Relaxed crystal structures

LiInAlSi2N5 (P21), relaxed in HSE06:
{"group": "P2_1", "cell": {"a": 5.55, "b": 5.004, "c": 8.203, "beta": 110.36}, "sites": [["In", "2a", 0.2494, 0, 0.1943], ["Al", "2a", 0.4637, -0.001, 0.6051], ["Si", "2a", 0.6494, 0.0116, 0.0036], ["Si", "2a", 0.8669, -0.0013, 0.4059], ["Li", "2a", 0.0732, -0.0021, 0.7912], ["N", "2a", 0.2838, 0.4262, 0.1809], ["N", "2a", 0.4202, 0.3753, 0.5752], ["N", "2a", 0.6324, 0.3577, 0.0059], ["N", "2a", 0.8686, 0.3474, 0.4382], ["N", "2a", 0.1181, 0.4173, 0.7974]]}

LiInSi2N4 (Pc), relaxed in HSE06:
{"group": "Pn", "cell": {"a": 6.472, "b": 5.276, "c": 5.057, "beta": 90.22}, "sites": [["In", "2a", 0.123, 0.8281, 0], ["Li", "2a", 0.3753, 0.3379, -0.0039], ["Si", "2a", 0.6258, 0.8148, 0.0062], ["Si", "2a", 0.8752, 0.3208, 0.0043], ["N", "2a", 0.5929, 0.795, 0.3473], ["N", "2a", 0.9092, 0.3002, 0.3451], ["N", "2a", 0.1595, 0.8641, 0.4231], ["N", "2a", 0.3398, 0.365, 0.4109]]}

BeInAl2SiN5 (P21), relaxed in HSE06:
{"group": "P2_1", "cell": {"a": 5.405, "b": 4.974, "c": 8.157, "beta": 109.39}, "sites": [["In", "2a", 0.2472, 0, 0.1928], ["Al", "2a", 0.4637, 0.0063, 0.6079], ["Si", "2a", 0.6614, -0.0009, 0.0026], ["Al", "2a", 0.8643, 0.006, 0.4069], ["Be", "2a", 0.0898, 0.0074, 0.7933], ["N", "2a", 0.248, 0.4333, 0.1806], ["N", "2a", 0.4521, 0.379, 0.5807], ["N", "2a", 0.6496, 0.3553, 0.0263], ["N", "2a", 0.8673, 0.3848, 0.3949], ["N", "2a", 0.1221, 0.3634, 0.8089]]}

BeInAl2SiN5 (P21), relaxed in HSE06:
{"group": "P2_1", "cell": {"a": 5.321, "b": 4.989, "c": 8.255, "beta": 109.49}, "sites": [["In", "2a", 0.2533, 0, 0.1792], ["Al", "2a", 0.4789, 0.0089, 0.608], ["Be", "2a", 0.6575, 0.0063, 0.0064], ["Al", "2a", 0.8622, 0.0004, 0.3995], ["Si", "2a", 0.0882, 0.0052, 0.7997], ["N", "2a", 0.2312, 0.4307, 0.1899], ["N", "2a", 0.4552, 0.3805, 0.584], ["N", "2a", 0.6575, 0.3596, 0.0356], ["N", "2a", 0.866, 0.3856, 0.3933], ["N", "2a", 0.1155, 0.3558, 0.8039]]}

BeInAl2SiN5 (Cc), relaxed in HSE06:
{"group": "Cc", "cell": {"a": 10.49, "b": 5.325, "c": 7.967, "beta": 111.47}, "sites": [["In", "4a", 0, 0.1664, 0], ["Be", "4a", 0.2004, 0.1743, 0.3913], ["Al", "4a", 0.3937, 0.1646, 0.7954], ["Al", "4a", 0.609, 0.152, 0.204], ["Si", "4a", 0.7987, 0.1802, 0.5936], ["N", "4a", 0.1726, 0.1578, 0.9199], ["N", "4a", 0.3294, 0.165, 0.2959], ["N", "4a", 0.5585, 0.1649, 0.7546], ["N", "4a", 0.7575, 0.139, 0.1153], ["N", "4a", 0.9449, 0.2067, 0.5346]]}

BeIn2Al6SiN10 (P1), relaxed in HSE06:
{"group": "P1", "cell": {"a": 5.415, "b": 5.061, "c": 8.33, "alpha": 90.03, "beta": 109.19, "gamma": 90.02}, "sites": [["In", "1a", 0.259, 0, 0.189], ["In", "1a", 0.7419, 0.5077, 0.8091], ["Be", "1a", 0.6636, 0.0016, -0.0006], ["Si", "1a", 0.9199, 0.5089, 0.2013], ["Al", "1a", 0.4756, 0.0078, 0.6064], ["Al", "1a", 0.868, -0.0014, 0.398], ["Al", "1a", 0.0806, 0.0061, 0.7942], ["Al", "1a", 0.5323, 0.5119, 0.3965], ["Al", "1a", 0.3448, 0.5114, 0.9967], ["Al", "1a", 0.1398, 0.508, 0.5924], ["N", "1a", 0.2395, 0.4301, 0.195], ["N", "1a", 0.4536, 0.3775, 0.5794], ["N", "1a", 0.6787, 0.3619, 0.0341], ["N", "1a", 0.8678, 0.3846, 0.3886], ["N", "1a", 0.1088, 0.3785, 0.7948], ["N", "1a", 0.7462, 0.9322, 0.8108], ["N", "1a", 0.5554, 0.8796, 0.4175], ["N", "1a", 0.3545, 0.8775, 0.9772], ["N", "1a", 0.1375, 0.8826, 0.5924], ["N", "1a", 0.8929, 0.854, 0.1952]]}

BeInAlSiN4 (Pc), relaxed in HSE06:
{"group": "Pn", "cell": {"a": 6.255, "b": 5.292, "c": 4.989, "beta": 89.95}, "sites": [["In", "2a", 0.125, 0.8365, 0], ["Al", "2a", 0.3764, 0.339, 0.0024], ["Si", "2a", 0.6248, 0.8141, 0.0055], ["Be", "2a", 0.8787, 0.336, 0.0067], ["N", "2a", 0.6173, 0.7844, 0.3557], ["N", "2a", 0.9079, 0.3371, 0.3599], ["N", "2a", 0.1293, 0.8586, 0.4315], ["N", "2a", 0.3432, 0.3523, 0.3793]]}

BeInAlSiN4 (Pc), relaxed in HSE06:
{"group": "Pn", "cell": {"a": 6.136, "b": 5.378, "c": 4.995, "beta": 90.08}, "sites": [["In", "2a", 0.125, 0.8467, 0], ["Al", "2a", 0.3783, 0.3461, 0.0026], ["Be", "2a", 0.6265, 0.8083, 0.0044], ["Si", "2a", 0.8757, 0.3359, 0.0048], ["N", "2a", 0.6141, 0.7846, 0.3606], ["N", "2a", 0.9054, 0.3356, 0.3533], ["N", "2a", 0.1394, 0.8437, 0.4309], ["N", "2a", 0.3474, 0.3615, 0.3801]]}

Be6In5Al7Si6N24 (P1), relaxed in r2SCAN:
{"group": "P1", "cell": {"a": 8.159, "b": 12.267, "c": 4.971, "alpha": 90.04, "beta": 89.97, "gamma": 80.13}, "sites": [["Al", "1a", 0.362, 0.237, 0], ["In", "1a", 0.6964, 0.5655, 0.0031], ["In", "1a", 0.0215, 0.9019, 0.0036], ["In", "1a", 0.4674, 0.8438, 0.505], ["In", "1a", 0.8039, 0.1776, 0.5041], ["In", "1a", 0.1344, 0.5101, 0.5045], ["Al", "1a", 0.3606, 0.9897, 0.0079], ["Al", "1a", 0.6918, 0.3164, 0.0052], ["Al", "1a", 0.0278, 0.652, 0.0071], ["Al", "1a", 0.7987, 0.9273, 0.5065], ["Al", "1a", 0.1436, 0.2575, 0.502], ["Al", "1a", 0.4694, 0.5912, 0.5063], ["Si", "1a", 0.68, 0.0655, 0.0101], ["Si", "1a", 0.0253, 0.3903, 0.0096], ["Si", "1a", 0.3523, 0.727, 0.0103], ["Si", "1a", 0.1423, 0.0176, 0.5115], ["Si", "1a", 0.4738, 0.3476, 0.5031], ["Si", "1a", 0.8088, 0.685, 0.5098], ["Be", "1a", 0.6911, 0.818, 0.0113], ["Be", "1a", 0.0359, 0.1492, 0.0124], ["Be", "1a", 0.3583, 0.4805, 0.0113], ["Be", "1a", 0.4677, 0.0977, 0.5039], ["Be", "1a", 0.8067, 0.4236, 0.5099], ["Be", "1a", 0.1373, 0.7593, 0.5113], ["N", "1a", 0.668, 0.0551, 0.3613], ["N", "1a", 0.0058, 0.3841, 0.3604], ["N", "1a", 0.337, 0.719, 0.3607], ["N", "1a", 0.1463, 0.0297, 0.8617], ["N", "1a", 0.4712, 0.3508, 0.8602], ["N", "1a", 0.8133, 0.6978, 0.8606], ["N", "1a", 0.7147, 0.8079, 0.3635], ["N", "1a", 0.0506, 0.1407, 0.3653], ["N", "1a", 0.3822, 0.4729, 0.365], ["N", "1a", 0.4789, 0.0981, 0.8742], ["N", "1a", 0.8277, 0.4106, 0.8633], ["N", "1a", 0.1566, 0.7491, 0.8641], ["N", "1a", 0.3715, 0.2401, 0.3892], ["N", "1a", 0.7046, 0.5731, 0.4374], ["N", "1a", 0.0346, 0.9075, 0.4379], ["N", "1a", 0.463, 0.8367, 0.9387], ["N", "1a", 0.8011, 0.1685, 0.9375], ["N", "1a", 0.131, 0.5016, 0.9381], ["N", "1a", 0.3438, 0.0015, 0.3865], ["N", "1a", 0.6764, 0.3345, 0.3829], ["N", "1a", 0.0101, 0.6678, 0.3835], ["N", "1a", 0.7668, 0.9356, 0.8825], ["N", "1a", 0.1347, 0.2639, 0.8879], ["N", "1a", 0.4426, 0.597, 0.8841]]}

BeInAl2SiN5 (P1), relaxed in HSE06:
{"group": "P1", "cell": {"a": 5.324, "b": 5, "c": 8.213, "alpha": 89.94, "beta": 109.1, "gamma": 89.94}, "sites": [["In", "1a", 0.256, 0, 0.19], ["In", "1a", 0.7386, 0.5019, 0.8042], ["Be", "1a", 0.6694, 0.0064, 0.0043], ["Be", "1a", 0.1412, 0.4988, 0.5968], ["Si", "1a", 0.0808, 0.0063, 0.7916], ["Si", "1a", 0.9181, 0.5066, 0.2087], ["Al", "1a", 0.4659, 0.01, 0.6092], ["Al", "1a", 0.8683, 0.0006, 0.4073], ["Al", "1a", 0.5318, 0.5083, 0.4034], ["Al", "1a", 0.3387, 0.5039, 0.9927], ["N", "1a", 0.2387, 0.4325, 0.1944], ["N", "1a", 0.4346, 0.3797, 0.5829], ["N", "1a", 0.6776, 0.3604, 0.0348], ["N", "1a", 0.8712, 0.3851, 0.3973], ["N", "1a", 0.1072, 0.3565, 0.79], ["N", "1a", 0.7659, 0.9326, 0.8116], ["N", "1a", 0.5474, 0.8804, 0.4205], ["N", "1a", 0.3404, 0.8794, 0.9663], ["N", "1a", 0.1324, 0.8706, 0.6082], ["N", "1a", 0.8848, 0.8559, 0.1977]]}

Li2Be4In5Al5Si8N24 (P1), relaxed in HSE06:
{"group": "P1", "cell": {"a": 6.263, "b": 15.794, "c": 4.981, "alpha": 90.07, "beta": 90.17, "gamma": 90.3}, "sites": [["In", "1a", 0.125, 0.612, 0], ["In", "1a", 0.1327, 0.9463, 0.0024], ["In", "1a", 0.6021, 0.0561, 0.4985], ["In", "1a", 0.6258, 0.3889, 0.5017], ["In", "1a", 0.6267, 0.7209, 0.499], ["Al", "1a", 0.1066, 0.2809, -0.0063], ["Al", "1a", 0.3689, 0.4429, 0.0026], ["Al", "1a", 0.3797, 0.78, 0.0018], ["Al", "1a", 0.8771, 0.5532, 0.5013], ["Al", "1a", 0.8786, 0.8882, 0.504], ["Li", "1a", 0.3574, 0.1177, -0.004], ["Li", "1a", 0.8642, 0.2219, 0.4892], ["Be", "1a", 0.8732, 0.4424, 0.0042], ["Be", "1a", 0.8818, 0.7789, 0.0072], ["Be", "1a", 0.3775, 0.554, 0.5067], ["Be", "1a", 0.3811, 0.8883, 0.5057], ["Si", "1a", 0.6068, 0.274, 0.0048], ["Si", "1a", 0.6238, 0.6027, 0.0048], ["Si", "1a", 0.6319, 0.9388, 0.0059], ["Si", "1a", 0.1075, 0.0619, 0.5072], ["Si", "1a", 0.1243, 0.3931, 0.4987], ["Si", "1a", 0.126, 0.729, 0.5055], ["Si", "1a", 0.8629, 0.1121, 0.0061], ["Si", "1a", 0.3512, 0.2271, 0.4979], ["N", "1a", 0.5821, 0.2639, 0.3507], ["N", "1a", 0.6178, 0.5938, 0.3558], ["N", "1a", 0.6187, 0.9291, 0.3557], ["N", "1a", 0.0835, 0.0703, 0.8514], ["N", "1a", 0.1105, 0.3934, 0.8547], ["N", "1a", 0.1196, 0.7389, 0.8561], ["N", "1a", 0.8908, 0.1047, 0.3495], ["N", "1a", 0.9079, 0.4444, 0.3587], ["N", "1a", 0.9094, 0.7796, 0.3603], ["N", "1a", 0.3704, 0.2374, 0.8487], ["N", "1a", 0.4042, 0.5519, 0.8608], ["N", "1a", 0.4129, 0.8893, 0.8594], ["N", "1a", 0.1373, 0.2884, 0.3783], ["N", "1a", 0.1292, 0.6195, 0.4316], ["N", "1a", 0.1358, 0.9529, 0.4337], ["N", "1a", 0.6393, 0.0482, 0.9263], ["N", "1a", 0.6304, 0.3825, 0.9329], ["N", "1a", 0.6293, 0.7127, 0.9309], ["N", "1a", 0.3233, 0.1219, 0.4044], ["N", "1a", 0.3408, 0.4517, 0.3818], ["N", "1a", 0.3452, 0.7842, 0.3791], ["N", "1a", 0.8424, 0.2198, 0.9132], ["N", "1a", 0.8433, 0.5477, 0.8783], ["N", "1a", 0.8477, 0.8822, 0.8815]]}

LiBe4In4Al5Si6N20 (Pc), relaxed in r2SCAN:
{"group": "Pn", "cell": {"a": 6.244, "b": 26.362, "c": 4.977, "beta": 90.14}, "sites": [["Al", "2a", 0.125, 0.0666, 0.995], ["In", "2a", 0.138, 0.266, -0.0004], ["In", "2a", 0.1388, 0.467, -0.0012], ["In", "2a", 0.139, 0.669, -0.0017], ["In", "2a", 0.1421, 0.8684, 0.0035], ["Si", "2a", 0.6241, 0.0633, 0.0067], ["Si", "2a", 0.6374, 0.26, 0.0049], ["Si", "2a", 0.638, 0.4625, 0.005], ["Si", "2a", 0.6382, 0.6638, 0.005], ["Si", "2a", 0.641, 0.8667, 0.0002], ["Li", "2a", 0.3799, 0.969, 0.9897], ["Al", "2a", 0.3835, 0.1643, 0.0036], ["Al", "2a", 0.3903, 0.3666, 0.0016], ["Al", "2a", 0.3894, 0.5683, 0.0017], ["Al", "2a", 0.3921, 0.77, 0.0015], ["Si", "2a", 0.8739, 0.9668, 0.0004], ["Be", "2a", 0.8889, 0.1636, 0.0052], ["Be", "2a", 0.8925, 0.3662, 0.0064], ["Be", "2a", 0.8927, 0.5678, 0.0064], ["Be", "2a", 0.8915, 0.7694, 0.0073], ["N", "2a", 0.6011, 0.0568, 0.3521], ["N", "2a", 0.6318, 0.2545, 0.3559], ["N", "2a", 0.6302, 0.4565, 0.3554], ["N", "2a", 0.6302, 0.6578, 0.3554], ["N", "2a", 0.6269, 0.866, 0.3561], ["N", "2a", 0.8893, 0.9592, 0.3507], ["N", "2a", 0.9249, 0.1647, 0.3594], ["N", "2a", 0.9214, 0.3667, 0.3588], ["N", "2a", 0.9218, 0.5683, 0.3591], ["N", "2a", 0.9184, 0.7705, 0.3608], ["N", "2a", 0.1562, 0.07, 0.3804], ["N", "2a", 0.1426, 0.2704, 0.4327], ["N", "2a", 0.1421, 0.4717, 0.4323], ["N", "2a", 0.1413, 0.6739, 0.4319], ["N", "2a", 0.1458, 0.8717, 0.4358], ["N", "2a", 0.3604, 0.9686, 0.414], ["N", "2a", 0.3552, 0.1692, 0.3824], ["N", "2a", 0.3565, 0.3696, 0.3784], ["N", "2a", 0.3556, 0.5712, 0.3785], ["N", "2a", 0.3575, 0.7732, 0.3781]]}

LiBe4In4Al5Si6N20 (Pc), relaxed in HSE06:
{"group": "Pn", "cell": {"a": 6.228, "b": 26.347, "c": 4.968, "beta": 90}, "sites": [["In", "2a", 0.095, 0.0684, 0], ["Al", "2a", 0.1252, 0.2682, 0.9957], ["In", "2a", 0.1243, 0.4677, -0.0002], ["In", "2a", 0.1245, 0.6665, 0.0024], ["In", "2a", 0.129, 0.8664, 0.0017], ["Si", "2a", 0.6023, 0.0645, 0.0062], ["Si", "2a", 0.6254, 0.2644, 0.007], ["Si", "2a", 0.6241, 0.4615, 0.0053], ["Si", "2a", 0.6251, 0.6649, -0.0004], ["Si", "2a", 0.6275, 0.8611, 0.0077], ["Li", "2a", 0.3544, 0.9688, 0.9975], ["Al", "2a", 0.3728, 0.1701, 0.0054], ["Al", "2a", 0.3711, 0.3662, 0.0023], ["Al", "2a", 0.378, 0.568, 0.0021], ["Al", "2a", 0.3829, 0.7662, -0.0023], ["Si", "2a", 0.852, 0.9646, 0.0053], ["Be", "2a", 0.8831, 0.1699, 0.0074], ["Be", "2a", 0.8762, 0.3651, 0.0071], ["Be", "2a", 0.8771, 0.5675, 0.0069], ["Be", "2a", 0.8751, 0.7655, 0], ["N", "2a", 0.5776, 0.0593, 0.351], ["N", "2a", 0.619, 0.2574, 0.3587], ["N", "2a", 0.6167, 0.4562, 0.3566], ["N", "2a", 0.6185, 0.6645, 0.3565], ["N", "2a", 0.6145, 0.8556, 0.358], ["N", "2a", 0.8838, 0.9613, 0.3489], ["N", "2a", 0.9093, 0.1682, 0.3606], ["N", "2a", 0.9091, 0.3672, 0.3612], ["N", "2a", 0.9046, 0.5686, 0.3602], ["N", "2a", 0.8899, 0.763, 0.3707], ["N", "2a", 0.131, 0.0739, 0.4275], ["N", "2a", 0.1313, 0.2717, 0.3859], ["N", "2a", 0.1288, 0.4726, 0.4316], ["N", "2a", 0.1305, 0.6704, 0.4342], ["N", "2a", 0.1313, 0.8695, 0.434], ["N", "2a", 0.3173, 0.9726, 0.4037], ["N", "2a", 0.3457, 0.1724, 0.3845], ["N", "2a", 0.3407, 0.3705, 0.3808], ["N", "2a", 0.345, 0.5717, 0.3795], ["N", "2a", 0.3618, 0.7654, 0.3847]]}
